Relaxed structures: SrBe2P2

In SrBe2P2, every Be atom was replaced by Mg or Zn. Each began in the structure of SrBe2P2, and the atoms and the lattice relaxed within its symmetry.

SrBe2P2 (I4/mmm), relaxed in TM (VASP):
{"group": "I4/mmm", "cell": {"a": 3.647, "c": 12.332}, "sites": [["Be", "4d", 0, 0.5, 0.25], ["P", "4e", 0, 0, 0.3523], ["Sr", "2a", 0, 0, 0]]}

SrMg2P2 (I4/mmm), relaxed in TM (VASP):
{"group": "I4/mmm", "cell": {"a": 4.123, "c": 12.94}, "sites": [["Mg", "4d", 0, 0.5, 0.25], ["P", "4e", 0, 0, 0.3677], ["Sr", "2a", 0, 0, 0]]}

SrZn2P2 (I4/mmm), relaxed in PBEsol (Quantum ESPRESSO):
{"group": "I4/mmm", "cell": {"a": 3.888, "c": 12.743}, "sites": [["P", "4e", 0, 0, 0.3671], ["Sr", "2a", 0, 0, 0], ["Zn", "4d", 0, 0.5, 0.25]]}

SrZn2P2 (I4/mmm), relaxed in TM (VASP):
{"group": "I4/mmm", "cell": {"a": 3.886, "c": 12.829}, "sites": [["P", "4e", 0, 0, 0.3665], ["Sr", "2a", 0, 0, 0], ["Zn", "4d", 0, 0.5, 0.25]]}
